Relaxed structures from a DFT study of an N vacancy near the interface of Si3N4 on the polar faces of Al0.25Ga0.75N

They can include metastable forms and reference structures, such as a clean host or a free molecule. Learned potentials proposed many of the starting structures, and made any amorphous part.

A reaction's end (Al20Ga55H22N145Si50, charge +2), relaxed in HSE06:
292
Lattice="11.4786 0 0 -0.4415 11.4701 0 -0.3003 -0.2072 23.7841" pbc="T T T"
H 7.301 10.304 0.03
N 10.203 1.204 0.48
N 0.048 6.633 0.539
N 9.181 4.41 0.685
N 7 1.981 0.826
N 3.841 2.717 0.837
N 0.758 3.526 0.84
N 6.099 5.028 0.773
N 2.138 8.903 0.849
N 10.571 9.684 0.836
N 4.316 11.076 0.777
N 8.316 7.373 0.933
N 5.258 8.042 0.932
N 1.646 0.421 0.969
N 3.113 5.807 0.989
N 7.478 10.418 1.016
Ga 8.754 2.502 1.244
Ga 10.15 7.859 1.333
Al 9.257 10.974 1.318
Ga 6.548 0.271 1.426
Ga 3.376 0.895 1.432
Al 0.412 1.682 1.354
Ga 5.694 3.195 1.401
Ga 10.958 4.873 1.393
Ga 7.842 5.574 1.447
Ga 1.798 7.054 1.367
Al 0.851 10.192 1.417
Ga 2.585 4.092 1.457
Al 4.779 6.269 1.464
Ga 3.914 9.33 1.502
Ga 6.999 8.631 1.558
N 9.231 10.943 3.244
N 0.363 1.759 3.277
N 8.801 2.523 3.267
N 10.968 4.846 3.314
N 10.115 7.845 3.307
N 0.877 10.08 3.329
N 6.542 0.199 3.385
N 3.508 0.957 3.385
N 5.672 3.325 3.371
N 2.58 4.053 3.411
N 7.837 5.552 3.381
N 4.843 6.33 3.394
N 1.746 7.116 3.374
N 3.914 9.32 3.435
N 6.964 8.61 3.474
Ga 1.698 0.454 3.897
Ga 10.104 1.247 3.938
Ga 7.008 2.011 3.919
Al 3.053 5.829 3.903
Ga 10.561 9.663 3.906
Ga 3.911 2.757 3.979
Ga 0.809 3.522 3.958
Ga 9.207 4.292 3.957
Al 6.103 5.056 3.984
Ga -0.014 6.603 3.97
Ga 8.345 7.341 3.979
Al 5.232 8.079 4.026
Al 2.151 8.856 3.989
Ga 7.464 10.43 3.979
Ga 4.356 11.146 4.031
N 3.01 5.842 5.849
N 1.706 0.473 5.885
N 10.101 1.231 5.902
N 6.996 1.948 5.908
N 3.901 2.754 5.929
N 0.775 3.547 5.924
N 9.247 4.312 5.929
N 6.127 5.045 5.885
N -0.007 6.55 5.936
N 8.374 7.364 5.943
N 5.217 8.126 5.924
N 2.175 8.854 5.9
N 10.558 9.676 5.867
N 7.434 10.433 5.955
N 4.378 11.131 5.991
Ga 10.175 7.889 6.433
Al 6.557 0.203 6.529
Ga 3.463 0.969 6.547
Ga 0.392 1.74 6.543
Ga 8.762 2.5 6.505
Ga 5.675 3.246 6.513
Ga 2.572 4.05 6.505
Al 10.986 4.8 6.514
Ga 7.884 5.58 6.521
Ga 4.778 6.312 6.504
Al 1.741 7.094 6.474
Ga 7.006 8.618 6.529
Al 3.903 9.37 6.508
Ga 0.855 10.164 6.523
Ga 9.222 10.921 6.532
N 6.548 0.191 8.446
N 10.974 4.798 8.426
N 1.722 7.1 8.38
N 10.27 8.017 8.428
N 3.909 9.338 8.407
N 3.432 1.001 8.52
N 0.413 1.703 8.529
N 8.749 2.504 8.461
N 5.615 3.243 8.483
N 2.602 4.005 8.479
N 7.78 5.536 8.49
N 4.815 6.303 8.485
H 9.259 7.971 8.478
N 6.948 8.578 8.521
N 0.88 10.223 8.511
N 9.213 10.915 8.501
Ga 9.189 4.3 9.027
Al 6.039 4.965 9.034
Ga -0.02 6.578 9.007
Al 5.156 8.091 9.008
Ga 10.084 1.246 9.101
Ga 6.977 1.981 9.084
Al 3.883 2.747 9.093
Ga 0.839 3.512 9.121
Ga 3.006 5.804 9.079
Ga 2.148 8.867 9.097
Ga 7.438 10.4 9.09
Ga 4.31 11.137 9.056
Al 1.735 0.477 9.155
Ga 10.62 9.799 9.193
Ga 7.816 7.159 9.506
N 6.082 4.971 10.94
N -0.022 6.642 10.936
N 5.178 8.069 10.909
N 10.06 1.293 11.049
N 3.885 2.76 10.997
N 9.181 4.321 10.957
N 2.948 5.829 11.031
N 4.264 11.04 11.003
N 1.688 0.464 11.083
N 7.032 1.971 11.062
N 0.803 3.501 11.124
N 2.164 8.807 11.074
N 7.445 10.39 11.06
N 10.568 9.801 11.21
Ga 10.961 4.856 11.537
Ga 6.452 0.171 11.601
Al 0.347 1.71 11.646
Al 8.779 2.563 11.579
Ga 7.787 5.487 11.628
Ga 4.748 6.251 11.568
Ga 6.87 8.662 11.599
Al 3.902 9.272 11.609
Ga 3.474 0.969 11.708
Ga 5.638 3.183 11.65
Al 1.694 7.066 11.678
Ga 10.371 8.001 11.693
Ga 2.589 4.044 11.792
Ga 9.121 11.055 11.805
Ga 1.002 10.167 11.895
H 0.227 1.487 13.219
H 3.695 1.105 13.286
N 6.103 0.017 13.43
N 8.943 2.948 13.377
N 5.016 6.08 13.449
N 6.976 8.232 13.409
N 10.807 5.196 13.452
N 8.101 5.773 13.462
N 1.375 7.171 13.535
N 9.986 7.801 13.484
N 4.056 8.679 13.544
N 5.564 3.124 13.73
N 2.938 4.281 13.658
N 9.03 0.002 13.81
N 1.577 9.842 13.812
H 6.533 3.375 13.949
H -0.012 4.522 13.886
Si 9.173 4.557 13.931
H 4.27 9.604 13.95
Si 8.391 7.41 14.008
Si 5.468 7.588 14.047
Si -0.204 6.815 14.14
Si 4.538 4.635 14.226
H 0.451 2.641 14.317
Si 2.379 8.352 14.324
H 9.331 10.993 14.379
Si 5.606 1.343 14.472
Si 6.962 11.204 14.502
Si 8.846 1.736 14.577
N 0.547 3.398 15.001
N 7.268 1.396 15.147
Si 2.169 3.904 15.134
Si 0.899 10.614 15.117
N 1.528 0.814 15.378
N 10.674 10.656 15.525
N 9.203 4.325 15.591
N 3.373 2.746 15.701
N 5.69 7.659 15.742
N 8.459 7.854 15.697
N 4.661 0.473 15.769
N 10.105 1.843 15.763
N 6.59 10.176 15.78
N 4.697 4.838 15.946
N -0.396 6.788 15.866
Si 10.617 3.462 16.035
N 2.808 8.047 15.996
Si -0.095 0.811 16.146
Si 3.024 1.188 16.15
H 9.03 5.102 16.215
N 1.939 5.26 16.249
Si 7.033 8.593 16.302
Si 4.371 7.93 16.747
N 1.281 10.016 16.74
Si 9.798 7.585 16.758
Si 5.27 10.869 16.787
H 6.422 2.07 16.941
Si 4.531 3.348 16.851
Si 0.488 5.749 17.02
Si 3.432 5.398 17.061
Si -0.369 10.2 17.151
N 4.239 9.576 17.366
N 11.064 4.219 17.469
Si 2.506 9.164 17.454
N 5.684 2.363 17.583
H 6.811 6.05 17.7
N 2.588 1.365 17.788
N 10.288 8.918 17.783
N -0.144 0.315 17.857
N 9.397 6.43 17.939
N 4.051 6.708 17.947
N 6.837 0.123 18.03
N 7.081 8.771 18.006
N 3.487 4.01 18.058
H 2.042 0.625 18.201
N 0.599 6.757 18.436
H 8.719 2.153 18.597
Si 7.928 5.993 18.659
Si 7.366 10.367 18.736
Si 2.676 2.734 18.806
Si 10.062 3.893 18.918
Si 5.894 1.286 19.019
N 9.658 2.213 18.975
N 8.36 4.432 19.206
Si 10.567 6.517 19.231
N 2.109 8.85 19.182
Si 10.367 0.688 19.282
N 8.976 10.678 19.349
Si 10.104 9.302 19.491
Si 6.501 8.127 19.577
Si 4.274 6.282 19.677
N 4.98 -0.067 19.812
N 1.308 3.035 19.833
Si 1.601 7.271 19.79
N 10.939 4.985 19.933
N 3.832 2.291 19.971
N 5.423 4.909 20.028
N 2.562 5.866 20.12
N 7.498 6.863 20.105
N 4.893 7.929 20.117
N 6.404 2.487 20.228
N 9.892 7.778 20.167
N 6.643 9.755 20.173
Si 7.108 4.058 20.303
N 2.141 0.325 20.359
N -0.026 9.894 20.43
Si 1.72 10.069 20.426
Si 1.132 4.663 20.474
Si 4.9 3.37 20.618
Si 3.774 0.731 20.66
Si 4.784 9.741 20.657
Si 1.131 1.602 20.913
N 10.992 0.936 21.001
H -0.384 10.704 20.95
Si 8.693 7.376 21.326
H 0.148 8.226 21.347
N 0.694 7.367 21.396
N 3.141 9.892 21.52
Si 7.264 10.093 21.774
N 8.378 0.277 22.023
N 7.349 4.327 22.04
N 0.778 4.832 22.187
N 9.548 6.032 22.217
N 8.202 8.743 22.183
H 7.569 0.832 22.32
N 4.07 0.941 22.337
N 4.511 3.645 22.272
N 5.534 10.147 22.257
Si 9.814 1.256 22.379
N 1.671 2.298 22.401
N 10.112 3.036 22.387
H 5.463 6.142 22.402
Si -0.165 6.241 22.494
Si 8.961 4.407 22.692
Si 5.766 4.752 22.799
Si 4.056 10.828 22.808
Si 3.426 2.414 22.899
Si 0.372 3.352 22.898
H 1.913 8.687 23.613
H 10.22 9.459 23.598
H 7.958 7.331 23.708
H 4.991 7.886 23.696
